Relaxed structures: Fm-3m ScS(100) on P4/nmm Ta2Se(001)

4 cells of ScS(100) on 5 of Ta2Se(001), with [01-1] along [120]; the film is strained by +2.3% and +2.3% in the plane and −0.5% along its normal. The learned potential PET-MAD placed the film on the substrate, for up to three pairs of terminations. DFT then relaxed up to 6 Å on each side of the interface, with the rest of the substrate held and the rest of the film rigid, and the same atoms of each slab alone.

The interface (20 S, 20 Sc, 20 Se and 40 Ta atoms), relaxed in r2SCAN+rVV10:
100
Lattice="3.3664 6.7328 0 -6.7328 3.3664 0 0 0 44.8" pbc="T T F"
Se -3.369 1.685 7.199
Se -0.003 1.685 7.199
Se -3.369 5.052 7.199
Se -0.003 5.052 7.199
Se -3.369 8.418 7.199
Ta -5.053 3.363 8.407
Ta -1.686 3.363 8.407
Ta 1.68 3.363 8.407
Ta -1.686 6.729 8.407
Ta 1.68 6.729 8.407
Ta -3.365 1.684 10.01
Ta 0.001 1.684 10.01
Ta -3.365 5.05 10.01
Ta 0.001 5.05 10.01
Ta -3.365 8.416 10.01
Ta -5.05 3.366 11.528
Ta -1.683 3.366 11.528
Ta 1.683 3.366 11.528
Ta -1.683 6.733 11.528
Ta 1.683 6.733 11.528
Ta -3.366 1.683 13.156
Ta 0 1.683 13.156
Ta -3.366 5.05 13.156
Ta 0 5.05 13.156
Ta -3.366 8.416 13.156
Se -5.05 3.366 14.369
Se -1.683 3.366 14.369
Se 1.683 3.366 14.369
Se -1.683 6.733 14.369
Se 1.683 6.733 14.369
Se -3.366 1.683 17.145
Se 0 1.683 17.145
Se -3.366 5.05 17.145
Se 0 5.05 17.145
Se -3.366 8.416 17.145
Ta -5.05 3.366 18.358
Ta -1.683 3.366 18.358
Ta 1.683 3.366 18.358
Ta -1.683 6.733 18.358
Ta 1.683 6.733 18.358
Ta -3.366 1.683 19.985
Ta 0 1.683 19.985
Ta -3.366 5.05 19.985
Ta 0 5.05 19.985
Ta -3.366 8.416 19.985
Ta -5.049 3.374 21.523
Ta -1.69 3.366 21.523
Ta -5.042 6.733 21.523
Ta -1.683 6.726 21.523
Ta 1.683 6.733 21.497
Ta -0.002 1.71 23.14
Ta -3.365 5.05 23.135
Ta 0.004 5.023 23.14
Ta -3.339 8.42 23.14
Ta -0.026 8.414 23.14
Se 1.683 6.733 24.25
Se -1.712 3.34 24.39
Se -5.075 3.397 24.39
Se -1.656 6.704 24.389
Se -5.019 6.76 24.389
S -3.355 5.048 27.225
Sc -2.483 2.537 27.333
S 0.012 3.365 27.296
Sc -5.866 4.176 27.333
Sc -0.844 5.919 27.334
S 1.695 6.731 27.299
Sc -4.226 7.559 27.334
S -1.671 8.414 27.296
S -2.514 2.525 29.849
S -5.877 4.207 29.849
Sc -3.354 5.048 29.838
S -0.831 5.888 29.849
S -4.195 7.571 29.849
Sc 0.012 3.364 29.856
Sc 1.695 6.731 29.859
Sc -1.671 8.414 29.856
Sc -2.513 2.523 32.429
S 0.012 3.365 32.429
Sc -5.879 4.206 32.429
S -3.354 5.048 32.429
Sc -0.83 5.889 32.429
S 1.695 6.731 32.429
Sc -4.196 7.573 32.429
S -1.671 8.414 32.429
S -2.513 2.519 34.962
Sc 0.013 3.363 35.033
S -5.88 4.203 34.962
Sc -3.353 5.046 35.033
S -0.83 5.886 34.962
Sc 1.697 6.729 35.033
S -4.197 7.569 34.962
Sc -1.67 8.412 35.033
Sc -2.514 2.52 37.416
Sc -5.881 4.203 37.416
Sc -0.831 5.886 37.416
Sc -4.198 7.569 37.416
S 0.011 3.362 37.694
S -3.355 5.045 37.694
S 1.695 6.728 37.694
S -1.672 8.411 37.694

The strained slab of Fm-3m ScS(100) alone (20 S and 20 Sc atoms), relaxed in r2SCAN+rVV10:
40
Lattice="3.3664 6.7328 0 -6.7328 3.3664 0 0 0 24" pbc="T T F"
S 0.017 3.366 6.712
S -3.349 5.049 6.712
S 1.701 6.732 6.712
S -1.666 8.416 6.712
Sc -2.508 2.524 7.028
Sc -5.874 4.207 7.028
Sc -0.824 5.891 7.028
Sc -4.191 7.574 7.028
Sc 0.019 3.366 9.375
Sc -3.348 5.05 9.375
Sc 1.702 6.733 9.375
Sc -1.665 8.416 9.375
S -2.506 2.525 9.465
S -5.873 4.208 9.465
S -0.823 5.891 9.465
S -4.189 7.574 9.465
Sc -2.506 2.527 12.002
S 0.019 3.369 12.002
Sc -5.872 4.21 12.002
S -3.347 5.052 12.002
Sc -0.822 5.894 12.002
S 1.702 6.735 12.002
Sc -4.189 7.577 12.002
S -1.664 8.418 12.002
S -2.506 2.524 14.534
S -5.873 4.207 14.534
S -0.823 5.89 14.534
S -4.189 7.573 14.534
Sc 0.021 3.367 14.605
Sc -3.346 5.05 14.605
Sc 1.704 6.733 14.605
Sc -1.663 8.416 14.605
Sc -2.507 2.524 16.989
Sc -5.874 4.207 16.989
Sc -0.824 5.89 16.989
Sc -4.19 7.573 16.989
S 0.019 3.366 17.267
S -3.348 5.049 17.267
S 1.702 6.732 17.267
S -1.665 8.415 17.267
